Relaxed structures from a DFT study of randomly placed interstitial O atoms in NbSi2 (P6222); 5.8 per 100 lattice sites

They can include metastable forms, forms that only their symmetry keeps from distorting, and reference structures, such as a clean host or a free molecule. Many lattices were held, and may come from another functional. Learned potentials proposed many of the starting structures, and made any amorphous part.

A periodic cell (63 Nb, 11 O and 126 Si atoms), relaxed in PBEsol with the lattice free:
200
Lattice="-12.0566 4.1669 0.016 2.4409 4.2018 -13.3632 -7.2367 -12.5342 -6.6431" pbc="T T T"
Nb -5.974 -6.253 -18.893
Nb -10.682 -6.192 -18.903
Si -13.187 -4.771 -18.892
Si -8.302 -4.835 -18.906
Si -15.677 -3.49 -18.853
Si -4.712 -6.954 -16.753
Nb -7.213 -8.32 -16.703
Si -9.526 -7.006 -16.745
Si -7.201 -5.479 -16.709
Si -12.001 -5.448 -16.665
Nb -9.606 -4.164 -16.673
Nb -4.787 -4.159 -16.677
Si -7.192 -2.843 -16.674
Si -2.399 -2.822 -16.657
Si -14.442 -1.305 -16.653
Nb -7.208 -0.006 -16.669
Nb -14.425 -4.144 -16.647
Si -12.032 -2.837 -16.63
Si -9.572 -1.467 -16.627
Si -4.767 -1.339 -16.643
Nb -12.078 -0.008 -16.586
Si -10.826 -7.314 -14.703
Si -5.962 -7.35 -14.722
Si -5.939 3.16 -14.686
Si -8.434 -9.001 -14.454
Nb -8.428 -6.203 -14.477
Si -6.058 -4.803 -14.493
Si -8.358 -3.491 -14.474
Si -3.538 -3.491 -14.465
Nb -6.007 -2.068 -14.479
Nb -1.197 -2.068 -14.453
Si -3.627 -0.662 -14.454
Si -8.497 -0.649 -14.5
Si -5.953 0.62 -14.466
Si -1.157 0.679 -14.452
Nb -3.575 2.089 -14.476
Nb -13.26 -6.237 -14.406
Si -15.643 -4.825 -14.383
Si -10.875 -4.777 -14.426
Si -13.19 -3.487 -14.429
Nb -15.64 -2.084 -14.448
Nb -10.836 -2.077 -14.427
Si -13.303 -0.645 -14.412
Si -10.815 0.609 -14.361
Nb -8.419 2.082 -14.445
Nb 1.214 2.103 -14.408
Si -10.93 3.538 -14.437
Si -8.489 4.873 -14.412
O -10.714 -8.317 -13.307
O -6.09 -8.317 -13.325
O -6.193 4.208 -13.35
Si -5.979 -3.572 -12.34
Nb -8.415 -2.074 -12.29
Nb -3.609 -2.078 -12.256
Si -5.938 -0.643 -12.269
Si -8.475 0.605 -12.321
Si -3.656 0.689 -12.253
Si -1.171 4.846 -12.299
Si -13.372 -7.64 -12.171
Si -8.33 -7.491 -12.151
Nb -15.684 -6.253 -12.154
Nb -5.973 -6.26 -12.239
Nb -10.813 -6.234 -12.206
Si -13.183 -4.823 -12.21
Si -8.307 -4.792 -12.22
Si -3.518 -4.822 -12.25
Si -15.607 -3.471 -12.188
Si -10.854 -3.517 -12.232
Nb -13.226 -2.07 -12.218
Si -10.771 -0.657 -12.178
Si -1.178 -0.631 -12.249
Si -13.301 0.685 -12.207
Nb -10.881 2.112 -12.245
Nb -6.04 2.07 -12.247
Nb -1.182 2.122 -12.241
Si -8.58 3.442 -12.239
Si -3.482 3.495 -12.243
Si 1.303 3.536 -12.241
Si -10.924 4.858 -12.205
Si -5.492 5.199 -12.232
Nb -8.446 6.276 -12.208
Si -5.947 -9.268 -11.92
O -10.153 -9.275 -11.143
O -6.707 5.104 -11.119
Si -6.924 -2.65 -10.319
Si -9.415 1.557 -10.27
Si -11.999 -2.85 -10.085
Nb -7.209 0.058 -10.07
Si -4.819 1.354 -10.056
Si -14.472 -7.053 -9.976
Si -4.775 -7.045 -10.006
Si -9.615 -6.93 -9.988
Si -7.177 -5.583 -10.003
Si -12.036 -5.5 -10.029
Nb -14.417 -4.203 -9.958
Nb -9.61 -4.185 -10.021
Nb -4.809 -4.197 -10.037
Si -2.428 -2.843 -10.045
Si -9.621 -1.398 -10.045
Si -14.449 -1.329 -10.001
Si -4.773 -1.309 -10.031
Nb -12.078 0.017 -10.018
Nb -2.432 0.07 -10.023
Si 0.007 1.395 -10.041
Si -7.229 2.783 -10.005
Si -12.116 2.894 -10.039
Si -2.397 2.915 -10.022
Nb -9.674 4.243 -9.97
Nb -4.801 4.166 -9.992
Si -9.661 7.116 -9.993
Si -7.163 -11.15 -9.943
Nb -7.191 -8.352 -9.918
Nb -12.096 -8.313 -9.914
Si -16.767 -5.51 -9.822
Si -9.368 -9.891 -9.735
Si -7.514 5.772 -9.74
O -7.837 -3.038 -8.944
O -10.225 0.948 -8.893
Si -13.12 -3.442 -7.93
Nb -10.847 -2.208 -7.884
Si -1.164 0.812 -7.881
Nb -3.653 2.09 -7.868
Nb -10.821 -10.479 -7.763
Si -13.315 -9.066 -7.777
Si -10.725 -7.75 -7.778
Nb -13.201 -6.389 -7.839
Nb -3.619 -6.248 -7.771
Si -10.896 -4.953 -7.816
Si -6.003 -4.915 -7.775
Si -3.588 -3.512 -7.805
Nb -6.02 -2.107 -7.804
Nb -1.328 -2.002 -7.827
Si -13.381 -0.708 -7.798
Si -8.282 -0.682 -7.754
Si -3.736 -0.638 -7.821
Si -5.983 0.668 -7.831
Nb -8.49 2.132 -7.753
Nb 1.179 2.163 -7.805
Si -6.182 3.536 -7.806
Si -8.418 -8.999 -7.665
Si -15.584 -7.682 -7.725
Si -5.919 -7.695 -7.73
Nb -18.053 -6.281 -7.69
Nb -8.393 -6.291 -7.746
Si -15.657 -4.83 -7.685
Si -10.988 3.684 -7.749
Si -8.43 4.815 -7.676
Si -11.201 1.153 -7.554
Si -8.536 -3.698 -7.545
O -10.801 -0.353 -7.019
O -13.115 -3.924 -6.276
Si -10.569 -3.628 -5.763
Si -1.463 -0.483 -5.806
Si -13.277 -7.763 -5.573
Si -3.601 -4.829 -5.551
Si -6.095 -3.544 -5.576
Nb -3.691 -2.094 -5.586
Si -6.026 -0.718 -5.571
Si -3.753 0.609 -5.562
Si -13.393 0.66 -5.566
Si -8.626 0.656 -5.569
Nb -6.207 1.997 -5.58
Nb -1.209 2.11 -5.571
Si -4.173 3.198 -5.569
Si -5.951 -9.012 -5.521
Si -8.46 -7.704 -5.508
Nb -15.664 -6.281 -5.499
Nb -10.818 -6.341 -5.545
Nb -6.014 -6.278 -5.519
Si -15.744 -3.494 -5.478
Nb -8.406 -2.109 -5.535
Nb -13.358 -2.019 -5.477
Si -8.443 3.501 -5.499
Si -10.882 4.933 -5.527
Si -8.335 -4.957 -5.433
Si -10.808 -0.811 -5.379
Nb -10.885 2.291 -5.397
Si -13.296 -5.279 -5.284
O -11.478 -3.304 -4.369
O -0.683 -1.076 -4.4
Nb -7.246 -0.011 -3.356
Nb -4.854 -4.173 -3.32
Si -7.234 -2.886 -3.33
Si -2.481 -2.838 -3.297
Si -9.655 -1.366 -3.301
Si -14.56 -1.29 -3.3
Si -4.844 -1.347 -3.34
Nb -12.098 -0.012 -3.305
Nb -2.419 -0.038 -3.326
Si -9.643 1.255 -3.296
Si -4.85 1.288 -3.32
Si -7.242 2.827 -3.308
Nb -9.649 4.159 -3.255
Si -12.382 -2.649 -3.077
Si -11.83 2.678 -2.986
Si -3.664 -0.687 -1.12
Si -5.938 0.647 -1.122
Si -1.116 0.64 -1.107
Nb -8.465 2.122 -1.138
Si -10.844 3.558 -0.967

A periodic cell (63 Nb, 11 O and 126 Si atoms), relaxed in PBEsol with the lattice free:
200
Lattice="-2.3975 4.1978 13.3921 12.0317 -4.1785 6.6981 7.1915 12.5018 0.0289" pbc="T T T"
Si 3.51 4.808 1.124
Nb 5.974 6.234 1.132
Si 5.951 8.97 1.113
Si 1.101 0.645 1.154
Si 2.124 2.549 3.132
Si 6.918 10.983 3.08
Si 4.765 -1.323 3.339
Nb 4.781 4.138 3.339
Si 7.235 5.518 3.309
Si 4.778 7.01 3.333
Nb 2.368 -0.077 3.356
Nb 7.202 0.023 3.365
Si 4.809 1.301 3.351
Si -0.109 1.394 3.355
Si 7.166 2.887 3.379
Nb 9.617 4.203 3.398
Si 2.385 5.573 3.358
Si 9.618 7.008 3.358
Nb 7.193 8.288 3.353
Nb 12.003 8.33 3.384
Si 4.789 9.637 3.353
Si 9.615 9.625 3.362
O 3.032 3.072 4.444
O 7.81 11.384 4.473
O 13.731 9.463 4.658
Si 10.701 -0.918 5.296
Si 5.986 5.152 5.336
Si 3.66 9.068 5.54
Nb 8.396 -2.102 5.569
Si 5.923 -0.646 5.604
Si 3.682 0.645 5.59
Nb 1.218 2.074 5.619
Nb 6.015 2.086 5.607
Nb 10.812 2.123 5.646
Si 8.423 3.5 5.637
Si 13.174 3.54 5.6
Si 10.886 4.843 5.597
Si 1.201 4.909 5.605
Nb 8.403 6.247 5.578
Nb 13.229 6.246 5.6
Nb 3.573 6.296 5.577
Si 10.691 7.647 5.583
Si 15.63 7.576 5.58
Si 5.949 7.728 5.6
Si 8.438 8.969 5.621
Nb 6.026 10.426 5.591
Nb 10.781 10.41 5.634
Si 6.014 13.232 5.626
Si 8.32 0.605 5.696
Si 3.757 3.662 5.856
Si 12.87 8.802 5.946
Si 8.585 11.967 5.882
O 10.874 -0.019 6.752
O 5.992 4.209 6.77
Si 18.014 7.719 7.727
Si 3.658 7.762 7.721
Nb 10.821 -2.095 7.751
Si 8.369 -0.739 7.812
Si 13.32 -0.676 7.83
Si 5.915 0.614 7.818
Nb 13.252 2.116 7.837
Si 15.672 3.49 7.8
Si 10.901 3.581 7.822
Si 8.464 4.875 7.827
Si 13.192 4.851 7.828
Nb 15.64 6.228 7.832
Nb 1.232 6.296 7.828
Nb 6.015 6.256 7.798
Nb 10.819 6.268 7.82
Si 8.444 7.651 7.834
Si 5.946 9.007 7.838
Si 15.537 8.963 7.78
Nb 3.623 10.449 7.787
Si 6.076 11.832 7.831
Si 10.815 11.823 7.846
Nb 3.575 2.062 7.866
Nb 8.414 2.077 7.852
Si 1.302 3.522 7.865
Si 3.511 4.911 7.936
Si 13.314 7.572 7.942
Si 10.72 8.989 7.864
Nb 8.385 10.391 7.878
Nb 13.184 10.414 7.876
Nb 6.043 14.512 7.921
Si 8.327 13.224 7.962
Si 10.828 1.034 8.092
Si 5.991 3.135 8.094
Si 4.576 6.849 9.792
Si 9.584 -1.316 9.909
Nb 7.221 0.009 10.001
Nb 14.438 4.178 10.041
Si 7.242 5.451 10.006
Si 12.037 5.535 10.039
Si 9.619 6.999 10.044
Nb 16.824 8.34 10.018
Nb 2.422 8.359 10.023
Si 14.417 9.62 10.029
Si 4.805 9.749 10.047
Si 11.914 11.14 9.98
Nb 12.031 -0.003 10.089
Si 4.793 1.268 10.1
Si 9.59 1.333 10.119
Si 2.422 2.834 10.094
Si 7.271 2.843 10.107
Si 12.045 2.885 10.052
Nb 4.813 4.132 10.115
Nb 0.049 4.211 10.132
Nb 9.647 4.158 10.053
Si 2.391 5.508 10.115
Si 14.461 6.986 10.083
Nb 7.193 8.291 10.053
Nb 12.015 8.331 10.064
Si 9.582 9.638 10.074
Si 7.206 11.155 10.096
Nb 4.821 12.496 10.076
Nb 9.598 12.476 10.101
Si 7.234 13.798 10.134
Si 5.067 15.198 10.31
O 5.468 7.225 11.188
Si 13.199 11.438 11.98
Si 10.697 -0.789 12.095
Si 8.498 0.733 12.219
Nb 6.032 2.101 12.243
Nb 10.837 2.19 12.245
Si 8.364 3.509 12.218
Si 13.201 3.504 12.241
Si 10.919 4.875 12.233
Nb 15.629 10.378 12.211
Si 3.568 3.519 12.302
Si 1.296 4.841 12.326
Si 6.135 4.83 12.302
Nb 3.672 6.264 12.306
Nb 8.46 6.27 12.268
Nb 13.254 6.257 12.264
Si 1.239 7.646 12.293
Si 10.778 7.687 12.261
Si 15.608 7.666 12.273
Si 13.275 8.938 12.287
Si 8.485 9.026 12.288
Si 3.606 9.072 12.282
Nb 5.996 10.428 12.309
Nb 10.797 10.423 12.28
Si 3.547 11.849 12.297
Si 8.347 11.843 12.319
Si 6.057 13.171 12.321
Si 10.75 13.208 12.328
Nb 8.404 14.601 12.333
Si -1.199 3.569 12.366
Si 6.244 7.818 12.575
O 13.21 12.513 13.303
O 10.73 -0.265 13.727
Si 8.159 -0.568 14.238
Si 8.692 4.778 14.282
Si 13.273 4.814 14.406
Nb 3.618 2.107 14.519
Nb 8.482 2.187 14.487
Si 1.244 3.526 14.527
Si 5.984 3.553 14.451
Si 10.981 3.632 14.505
Si 3.566 4.861 14.521
Nb 1.224 6.26 14.503
Nb 10.879 6.323 14.457
Si 3.694 7.698 14.513
Si 8.507 7.733 14.536
Si 13.316 7.702 14.494
Si 10.766 9.026 14.508
Si 15.597 8.985 14.511
Nb 8.423 10.449 14.54
Nb 13.196 10.405 14.505
Si 10.775 11.83 14.522
Si 6.056 11.858 14.525
Si 8.35 13.179 14.545
Nb 6.005 14.589 14.514
Si 6.128 1.016 14.626
Nb 6.056 6.279 14.575
Si 5.96 9.095 14.597
Si 10.916 1.088 14.731
O 16.33 11.504 15.562
O 7.873 5.283 15.691
Si 12.348 5.764 16.445
Si 7.106 2.803 16.629
Si 12.116 13.855 16.584
Nb 12.048 8.408 16.72
Si 12.042 11.164 16.743
Nb 14.428 12.509 16.746
Si 9.62 1.433 16.761
Si 12.082 2.822 16.778
Nb 9.659 4.257 16.755
Si 14.491 7.049 16.769
Si 9.639 7.094 16.763
Si 9.633 9.707 16.756
Si 14.432 9.673 16.75
Si 6.954 5.712 17.062
O 11.427 5.311 17.792
Si 8.509 0.65 18.934
Nb 10.85 2.095 18.968
Nb 13.227 6.255 18.978
Si 13.278 9.008 18.981
Nb 15.628 10.416 18.997
Si 10.638 4.751 19.188

A periodic cell (63 Nb, 11 O and 126 Si atoms), relaxed in PBEsol with the lattice free:
200
Lattice="-4.852 -0.0297 13.3597 12.0777 -4.2147 6.6702 7.225 12.507 -0.0474" pbc="T T T"
Si 1.182 0.704 1.095
Nb 3.602 2.082 1.104
Si 3.548 4.824 1.106
Nb 6.001 6.233 1.09
Si 5.901 8.942 1.088
Nb 8.372 10.429 1.134
Si 0.028 1.306 3.236
Si 9.653 9.667 3.238
Nb 2.404 0.014 3.35
Nb 7.257 0.005 3.345
Si 4.83 1.338 3.309
Si 2.403 2.837 3.309
Si 7.221 2.842 3.318
Nb 4.807 4.139 3.307
Si 2.389 5.473 3.328
Si 7.211 5.486 3.332
Si 4.762 6.949 3.293
Nb 7.161 8.327 3.286
Nb 11.938 8.467 3.319
Si 4.763 9.608 3.327
Si 4.908 -1.285 3.406
Nb 9.626 4.168 3.351
Si 9.601 7.038 3.379
Si 7.26 11.246 3.419
O 11.451 5.3 4.496
Si 8.39 9.304 5.239
Si -1.215 1.028 5.32
Si 13.308 9.304 5.252
Nb 8.437 -2.085 5.518
Si 3.702 0.704 5.504
Nb 1.185 2.113 5.532
Nb 6.028 2.059 5.549
Si 8.322 3.446 5.541
Si 13.272 3.406 5.548
Si 3.556 3.492 5.542
Si 1.232 4.836 5.537
Si 6.04 4.788 5.541
Nb 3.581 6.213 5.545
Nb 13.204 6.237 5.545
Si 5.893 7.586 5.479
Si 3.635 8.939 5.538
Nb 5.948 10.363 5.469
Nb 10.825 10.427 5.487
Si 10.801 -0.651 5.563
Si 1.319 -0.62 5.63
Si 6.009 -0.62 5.601
Si 8.481 0.654 5.568
Nb 10.855 2.062 5.575
Nb 8.379 6.201 5.566
Si 10.828 7.606 5.555
Si 15.678 7.644 5.577
Si 10.584 4.647 5.827
O -1.01 -0.165 6.548
O 8.416 8.242 6.594
O 13.217 8.257 6.615
O 17.972 8.309 6.633
Si 5.979 8.848 7.632
Nb 8.576 10.218 7.599
Nb 6.023 -2.16 7.745
Si 3.653 -0.627 7.678
Si 13.164 4.699 7.743
Si 10.875 8.946 7.739
Nb 10.829 -2.133 7.767
Si 8.476 -0.715 7.772
Si 13.323 -0.708 7.769
Si 5.957 0.617 7.807
Si 10.784 0.601 7.787
Si 1.329 0.799 7.758
Nb 8.408 2.009 7.794
Nb 13.252 2.01 7.787
Nb -1.206 2.142 7.782
Nb 3.628 2.072 7.763
Si 6.041 3.434 7.779
Si 15.695 3.416 7.776
Si 1.253 3.52 7.767
Si 8.331 4.714 7.792
Si 3.548 4.802 7.771
Nb 15.628 6.149 7.774
Nb 1.201 6.224 7.788
Nb 5.975 6.162 7.761
Si 3.651 7.623 7.777
Si 15.655 9.007 7.773
Nb 3.53 10.344 7.761
Si 10.903 3.347 7.892
Nb 10.811 6.167 7.856
Si 5.577 11.715 7.905
Si 8.44 7.277 8.026
Si 13.284 7.281 8.027
Si 18.098 7.303 8.011
O 7.056 11.224 8.512
Si 4.555 -1.581 9.726
Si 5.005 9.676 9.735
Si 0.061 1.366 9.886
Si 9.602 9.544 9.937
Si 7.232 -2.965 9.994
Si 9.629 -1.381 9.98
Nb 7.216 -0.104 9.993
Nb 12.05 -0.082 9.984
Nb 2.429 -0.039 9.976
Si 9.623 1.258 10.009
Si 4.795 1.369 10.007
Si 12.071 2.733 10.035
Si 2.403 2.841 9.988
Si 7.195 2.754 9.991
Nb 4.795 4.127 9.999
Nb 9.616 4.102 10.026
Nb 14.448 4.078 9.988
Nb -0.024 4.156 9.99
Si 7.179 5.409 9.997
Si 12.054 5.381 10.034
Si 2.386 5.481 10.006
Si 4.784 6.908 9.977
Nb 12.042 8.232 10.017
Nb 2.383 8.325 10.017
Nb 7.174 8.257 9.978
Nb 16.843 8.271 9.974
Nb -2.529 0.129 10.053
Si 9.696 6.944 10.125
Si 14.525 6.902 10.076
Si -0.029 -1.086 10.269
O 5.486 -1.159 11.082
O 4.144 9.486 11.195
Si -1.199 1.043 11.981
Si 8.384 9.391 12.041
Nb 8.418 6.052 12.135
Nb 3.621 -2.064 12.234
Nb 8.47 -2.142 12.234
Si 10.809 -0.658 12.236
Si 8.504 0.615 12.215
Si 3.646 0.718 12.225
Nb 6.003 2.038 12.248
Nb 10.847 2.01 12.217
Nb 1.194 2.091 12.212
Si 8.366 3.358 12.19
Si 13.225 3.409 12.228
Si 3.551 3.484 12.237
Si 6.067 4.747 12.222
Si 10.918 4.715 12.212
Si 1.219 4.816 12.226
Nb 3.565 6.226 12.236
Nb 13.278 6.16 12.231
Si 5.945 7.51 12.172
Si 1.046 7.63 12.203
Si 15.61 7.593 12.214
Si 13.361 8.921 12.214
Nb 5.934 10.429 12.207
Si 3.509 11.839 12.221
Si 1.32 -0.543 12.33
Si -1.286 3.558 12.255
Si 10.979 7.566 12.261
Si 6.216 -0.553 12.498
Si 3.287 8.818 12.51
O 8.649 7.992 13.003
O -1.274 -0.017 13.312
Si 8.449 4.654 14.315
Si 8.327 -3.517 14.444
Si 10.929 3.421 14.437
Si 1.225 3.485 14.445
Nb 10.99 6.106 14.36
Si 13.321 7.612 14.426
Si 5.77 8.917 14.356
Si 10.957 9.078 14.361
Nb 8.449 10.529 14.436
Nb 6.023 -2.111 14.473
Si 8.501 -0.71 14.466
Si 3.688 -0.637 14.455
Si 10.792 0.623 14.464
Si 1.2 0.723 14.511
Nb 8.418 2.001 14.452
Nb 3.616 2.084 14.492
Si 6.081 3.467 14.485
Si 13.235 4.718 14.464
Si 3.509 4.785 14.476
Nb 5.929 6.167 14.456
Si 7.944 7.649 14.48
Si 5.948 0.719 14.575
Si 3.604 7.521 14.554
Si -1.192 -0.991 14.712
O 9.361 7.083 15.139
Si 7.445 5.52 16.395
Si 9.695 9.642 16.512
Si 7.268 -2.837 16.603
Nb 12.028 8.297 16.608
Si 4.808 -1.324 16.668
Si 9.645 -1.334 16.66
Nb 7.23 -0.025 16.703
Si 4.777 1.326 16.733
Si 9.643 1.294 16.679
Si 7.235 2.729 16.691
Si 12.06 2.76 16.66
Nb 9.639 4.092 16.673
Si 12.022 5.463 16.675
Si 14.417 7.015 16.674
Si 9.648 7.068 16.843
Si 6.051 -3.254 18.647
Nb 8.392 -2.097 18.889
Si 8.472 0.622 18.907
Nb 10.831 2.022 18.904
Si 10.866 4.751 18.899
Nb 13.172 6.204 18.906
